Relaxed surfaces of ZnWN2 (P63/mmc)

Miller indices refer to the conventional cell with roughly a = 2.9 Å, c = 10.9 Å. A slab's termination, or an adsorbate's site, needn't be the most stable one. Unless it was free, the lattice is the bulk crystal's, which may come from another functional.

A (0001) slab (4 N, 2 W and 2 Zn atoms), relaxed in r2SCAN with the first 4 atoms held:
8
Lattice="2.9067 0 0 -1.4533 2.5173 0 0 0 24.1831" pbc="T T F"
W 0 0 10.085
N 1.453 0.839 11.383
Zn 0 0 12.8
N 0 1.678 14.218
Zn 0 0 7.26
N 1.453 0.839 8.83
W 0 0 15.58
N 0 1.678 16.654
